Relaxed surfaces of Ir5Sn8In2K2 (P-3m1)

Miller indices refer to the conventional cell with roughly a = 4.5 Å, c = 25.1 Å. A slab's termination, or an adsorbate's site, needn't be the most stable one. Unless it was free, the lattice is the bulk crystal's, which may come from another functional.

A (0001) slab (2 In, 5 Ir, 2 K and 8 Sn atoms), relaxed in r2SCAN+rVV10:
17
Lattice="4.4654 0 0 -2.2327 3.8672 0 0 0 36.9962" pbc="T T F"
K 0 2.578 7.819
Sn 0 0 10.267
Ir 0 2.578 11.239
Sn 2.233 1.289 12.044
Sn 0 2.578 13.944
Ir 2.233 1.289 14.75
In 0 0 15.755
Sn 2.233 1.289 17.535
Ir 0 0 18.498
Sn 0 2.578 19.461
In 0 0 21.241
Ir 0 2.578 22.246
Sn 2.233 1.289 23.052
Sn 0 2.578 24.952
Ir 2.233 1.289 25.757
Sn 0 0 26.729
K 2.233 1.289 29.178

A (01-12) slab (6 In, 15 Ir, 6 K and 24 Sn atoms), relaxed in r2SCAN+rVV10:
51
Lattice="4.4654 0 0 0 26.7716 0 0 0 25.6202" pbc="T T F"
K 2.233 7.451 6.653
Sn 0 17.136 7.849
Sn 2.233 20.6 7.961
In 2.233 1.356 8.211
Sn 0 24.348 8.19
Sn 0 5.167 8.288
Ir 2.233 18.093 8.872
Ir 0 21.768 9.023
Ir 0 2.634 9.202
Ir 2.233 25.583 9.194
K 2.233 14.81 9.441
Ir 2.233 6.365 9.482
Sn 0 19.256 9.922
In 2.233 23 9.982
Sn 0 0.076 10.07
Sn 2.233 3.838 10.138
Sn 0 7.671 10.229
Sn 2.233 17.807 11.566
Sn 0 21.736 11.733
In 0 2.583 11.922
K 0 10.838 11.939
Sn 2.233 25.489 11.883
Sn 2.233 6.456 12.11
Ir 0 19.139 12.601
Ir 0 0 12.81
Ir 2.233 22.891 12.754
Ir 2.233 3.881 12.866
Ir 0 7.632 13.019
Sn 2.233 20.315 13.51
Sn 2.233 1.283 13.737
K 0 15.934 13.681
In 0 24.189 13.698
Sn 0 5.035 13.887
Sn 2.233 8.965 14.054
Sn 0 19.1 15.391
Sn 2.233 22.934 15.483
Sn 0 26.695 15.55
In 2.233 3.771 15.638
Sn 0 7.516 15.698
Ir 2.233 20.407 16.138
K 2.233 11.962 16.179
Ir 2.233 1.188 16.427
Ir 0 24.138 16.418
Ir 0 5.003 16.597
Ir 2.233 8.679 16.748
Sn 0 21.605 17.332
Sn 0 2.423 17.43
In 2.233 25.416 17.41
Sn 2.233 6.172 17.659
Sn 0 9.636 17.771
K 2.233 19.32 18.968

A (01-11) slab (6 In, 15 Ir, 6 K and 24 Sn atoms), relaxed in r2SCAN+rVV10 with the first 19 atoms held:
51
Lattice="4.4654 0 0 -2.2327 25.9202 0 0 0 28.4031" pbc="T T F"
Sn 0 4.89 12.247
Sn 0 21.607 12.332
Ir 0 18.922 12.737
Sn 2.233 8.704 12.975
Sn 2.233 25.357 13.07
K 0 15.514 13.251
Ir 2.233 22.6 13.486
In 2.233 3.287 13.793
Sn 2.233 19.933 13.888
Ir 2.233 0.577 14.202
Sn 0 7.141 14.515
In 0 23.787 14.61
Ir 0 4.474 14.917
K 2.233 11.56 15.152
Sn 0 1.718 15.333
Sn 0 18.37 15.428
Ir 2.233 8.152 15.666
Sn 2.233 5.467 16.071
Sn 2.233 22.184 16.156
Sn 0 17.787 7.708
Sn 2.233 21.172 8.433
K 2.233 15.204 8.869
Ir 2.233 18.548 8.881
Sn 0 24.851 9.296
Ir 0 22.151 9.686
In 0 2.726 9.965
Sn 0 19.509 10.116
Ir 0 0.02 10.462
K 0 10.283 10.486
Sn 2.233 6.521 10.659
In 2.233 23.238 10.796
Ir 2.233 3.841 11.146
Sn 2.233 1.147 11.518
Sn 2.233 17.807 11.493
Ir 0 7.49 11.912
Ir 2.233 19.584 16.491
Sn 2.233 0.007 16.885
Sn 0 9.267 16.91
Ir 0 23.233 17.258
In 0 3.836 17.607
Sn 0 20.553 17.744
Ir 0 1.134 17.941
K 2.233 16.792 17.917
Sn 2.233 7.565 18.287
In 2.233 24.348 18.438
Ir 2.233 4.923 18.717
Sn 2.233 2.223 19.108
Ir 0 8.526 19.522
K 0 11.87 19.534
Sn 0 5.902 19.97
Sn 2.233 9.287 20.695

A (01-11) slab (10 In, 25 Ir, 10 K and 40 Sn atoms), relaxed in r2SCAN+rVV10 with the first 19 atoms held:
85
Lattice="4.4654 0 0 -2.2327 25.9202 0 0 0 36.0509" pbc="T T F"
Sn 2.233 5.467 16.071
Sn 2.233 22.184 16.156
Ir 2.233 19.499 16.561
Sn 0 9.281 16.799
Sn 2.233 0.013 16.894
K 2.233 16.091 17.075
Ir 0 23.177 17.31
In 0 3.864 17.617
Sn 0 20.51 17.712
Ir 0 1.154 18.025
Sn 2.233 7.718 18.339
In 2.233 24.364 18.434
Ir 2.233 5.051 18.741
K 0 12.137 18.976
Sn 2.233 2.294 19.157
Sn 2.233 18.947 19.252
Ir 0 8.729 19.49
Sn 0 6.044 19.895
Sn 0 22.761 19.98
Sn 0 17.951 7.617
Sn 2.233 21.304 8.381
K 2.233 15.35 8.713
Ir 2.233 18.674 8.804
Sn 0 24.933 9.243
Ir 0 22.249 9.634
In 0 2.708 9.807
Sn 0 19.614 10.064
K 0 9.999 10.292
Ir 0 0.043 10.434
Sn 2.233 6.417 10.61
In 2.233 23.289 10.803
Ir 2.233 3.761 11.061
Sn 2.233 17.925 11.415
Sn 2.233 1.117 11.552
Ir 0 7.35 11.91
Sn 0 4.752 12.215
Sn 0 21.722 12.293
Ir 0 19.033 12.684
Sn 2.233 8.542 12.913
K 0 15.621 12.974
Sn 2.233 25.411 13.078
Ir 2.233 22.668 13.499
In 2.233 3.297 13.765
Sn 2.233 19.982 13.865
Ir 2.233 0.591 14.235
Sn 0 7.102 14.537
In 0 23.797 14.625
Ir 0 4.443 14.919
K 2.233 11.47 14.863
Sn 0 1.72 15.346
Sn 0 18.395 15.366
Ir 2.233 8.159 15.655
Ir 0 20.069 20.395
Sn 0 0.588 20.705
Sn 2.233 9.833 20.684
Ir 2.233 23.785 21.132
K 0 16.758 21.188
In 2.233 4.431 21.426
Sn 2.233 21.126 21.514
Ir 2.233 1.717 21.816
Sn 0 8.246 22.186
In 0 24.931 22.286
Ir 0 5.56 22.551
Sn 0 2.817 22.973
K 2.233 12.607 23.077
Sn 0 19.686 23.138
Ir 2.233 9.195 23.367
Sn 2.233 6.506 23.757
Sn 2.233 23.476 23.836
Ir 2.233 20.878 24.141
Sn 2.233 1.191 24.499
Sn 0 10.303 24.636
Ir 0 24.467 24.99
In 0 4.939 25.248
Sn 0 21.811 25.441
Ir 0 2.265 25.617
K 2.233 18.229 25.759
Sn 2.233 8.614 25.987
In 2.233 25.52 26.243
Ir 2.233 5.979 26.416
Sn 2.233 3.295 26.808
Ir 0 9.554 27.247
K 0 12.878 27.338
Sn 0 6.924 27.67
Sn 2.233 10.277 28.434

A (01-13) slab (6 In, 15 Ir, 6 K and 24 Sn atoms), relaxed in r2SCAN+rVV10 with the first 19 atoms held:
51
Lattice="4.4654 0 0 -2.2327 28.1335 0 0 0 26.7484" pbc="T T F"
Sn 0 21.731 11.334
Sn 0 7.997 11.891
K 2.233 17.306 11.922
In 2.233 4.092 12.244
Sn 0 0.19 12.595
Ir 2.233 9.283 12.724
Sn 0 24.514 12.905
Ir 0 5.54 13.004
Sn 2.233 20.646 13.24
Ir 2.233 1.595 13.374
Sn 0 10.677 13.508
Ir 2.233 25.783 13.745
Sn 2.233 6.809 13.844
Ir 0 22.04 14.024
Sn 0 3 14.153
In 0 27.231 14.504
K 0 14.017 14.826
Sn 2.233 23.326 14.857
Sn 2.233 9.591 15.414
K 0 8.116 6.341
Sn 2.233 6.156 8.308
In 0 2.37 8.704
Sn 0 26.685 9.117
Ir 0 7.493 9.322
Sn 2.233 22.845 9.332
Ir 2.233 3.76 9.542
Sn 0 19.284 9.703
Sn 2.233 8.899 9.88
Ir 2.233 28.054 9.937
Ir 0 24.177 10.233
Sn 0 5.079 10.309
Ir 2.233 20.432 10.529
Sn 2.233 1.307 10.652
In 2.233 25.549 10.988
K 2.233 12.191 11.109
K 0 19.132 15.639
In 0 5.774 15.76
Sn 2.233 1.882 16.096
Ir 0 10.891 16.219
Sn 2.233 26.244 16.439
Ir 2.233 7.146 16.515
Ir 0 3.269 16.811
Sn 0 22.424 16.868
Sn 2.233 12.039 17.046
Ir 0 27.563 17.206
Sn 0 8.477 17.417
Ir 2.233 23.83 17.426
Sn 2.233 4.638 17.632
In 0 0.819 18.044
Sn 0 25.167 18.44
K 2.233 23.207 20.407

A (10-10) slab (6 In, 15 Ir, 6 K and 24 Sn atoms), relaxed in r2SCAN+rVV10 with the first 29 atoms held:
51
Lattice="4.4654 0 0 0 25.6301 0 0 0 31.0287" pbc="T T F"
Sn 0 0.959 12.936
Ir 0 3.747 12.936
Sn 0 6.444 12.936
K 0 14.912 12.936
Ir 0 18.358 12.936
Sn 0 21.073 12.936
Sn 2.233 4.557 14.225
Ir 2.233 7.272 14.225
K 2.233 10.718 14.225
Sn 2.233 19.186 14.225
Ir 2.233 21.883 14.225
Sn 2.233 24.671 14.225
Ir 0 0 15.514
In 0 2.741 15.514
Sn 0 8.219 15.514
Sn 0 17.411 15.514
In 0 22.889 15.514
Sn 2.233 0.959 16.803
Ir 2.233 3.747 16.803
Sn 2.233 6.444 16.803
K 2.233 14.912 16.803
Ir 2.233 18.358 16.803
Sn 2.233 21.073 16.803
Sn 0 4.557 18.092
Ir 0 7.272 18.092
K 0 10.718 18.092
Sn 0 19.186 18.092
Ir 0 21.883 18.092
Sn 0 24.671 18.092
Sn 0 18.006 7.779
K 2.233 15.339 8.475
Sn 2.233 21.23 9.018
Ir 2.233 18.568 9.061
Sn 0 19.323 10.43
Ir 0 22.001 10.402
Sn 0 24.725 10.413
Sn 2.233 17.431 11.53
In 2.233 2.77 11.639
Ir 2.233 0.014 11.728
In 2.233 22.919 11.663
Ir 2.233 25.616 19.3
In 2.233 2.711 19.365
In 2.233 22.86 19.39
Sn 2.233 8.199 19.498
Sn 0 0.905 20.616
Ir 0 3.629 20.626
Sn 0 6.307 20.599
Sn 2.233 4.4 22.011
Ir 2.233 7.062 21.967
K 2.233 10.291 22.553
Sn 0 7.624 23.249

A (11-21) slab (10 In, 25 Ir, 10 K and 40 Sn atoms), relaxed in r2SCAN+rVV10 with the first 34 atoms held:
85
Lattice="7.7343 0 0 3.8672 25.7271 0 0 0 26.5941" pbc="T T F"
K 5.156 10.29 11.172
K 2.578 14.468 11.536
Sn 7.734 16.958 11.753
Ir 10.312 17.901 11.835
Sn 5.156 18.726 11.907
Sn 10.312 20.606 12.071
Ir 5.156 21.413 12.141
In 7.734 22.415 12.229
Sn 5.156 24.19 12.383
Sn 6.445 0.374 12.55
Ir 7.734 25.146 12.466
In 3.867 2.149 12.704
Ir 6.445 3.151 12.792
Sn 1.289 3.958 12.862
Sn 6.445 5.838 13.026
Ir 1.289 6.663 13.098
Sn 3.867 7.607 13.18
K 9.023 10.096 13.397
K 6.445 14.274 13.761
Sn 3.867 16.764 13.977
Ir 6.445 17.708 14.06
Sn 9.023 18.532 14.131
Sn 6.445 20.413 14.295
Ir 9.023 21.219 14.366
In 3.867 22.222 14.453
Sn 9.023 23.997 14.607
Ir 3.867 24.952 14.691
Sn 2.578 0.18 14.774
In 7.734 1.955 14.929
Ir 2.578 2.958 15.016
Sn 5.156 3.764 15.086
Sn 2.578 5.645 15.25
Ir 5.156 6.469 15.322
Sn 7.734 7.413 15.404
K 7.597 9.087 7.29
In 8.363 22.951 7.679
Sn 5.254 24.745 7.944
K 8.076 16.154 7.997
Sn 6.472 0.677 8.057
In 3.864 2.514 8.172
Ir 7.809 25.519 8.188
Sn 1.275 4.158 8.332
Ir 6.426 3.364 8.431
Sn 6.38 6.039 8.443
Sn 3.753 7.659 8.621
Ir 1.277 6.722 8.77
Sn 3.987 17.377 9.465
Sn 9.088 19.031 9.577
Ir 6.483 18.245 9.749
Sn 6.457 20.86 9.773
In 3.907 22.522 9.771
Ir 9.052 21.677 9.948
Sn 2.585 0.539 10.342
Sn 9.078 24.415 10.259
Ir 3.893 25.274 10.303
In 7.734 2.284 10.496
Ir 2.575 3.259 10.625
Sn 5.16 4.13 10.615
Sn 2.6 5.927 10.869
Ir 5.126 6.823 10.877
Sn 7.718 7.717 10.873
K 4.916 9.735 15.845
Sn 7.763 16.577 16.196
Ir 10.338 17.597 16.285
Sn 5.136 18.444 16.266
K 2.682 14.222 16.405
Ir 5.195 21.159 16.53
Sn 10.359 20.301 16.611
In 7.816 22.106 16.766
Ir 7.743 24.814 16.769
Sn 5.189 23.865 16.885
Ir 6.401 2.636 17.13
Sn 10.301 25.644 17.055
In 3.834 1.763 17.262
Sn 1.239 3.453 17.38
Ir 1.223 6.069 17.404
Sn 6.357 5.282 17.562
Sn 3.734 6.879 17.768
Ir 6.442 17.46 18.309
Sn 3.948 16.738 18.556
Sn 6.391 20.068 18.63
Sn 9.012 18.072 18.678
Ir 8.918 20.667 18.724
K 7.413 8.132 19.204
K 6.405 17.882 21.391
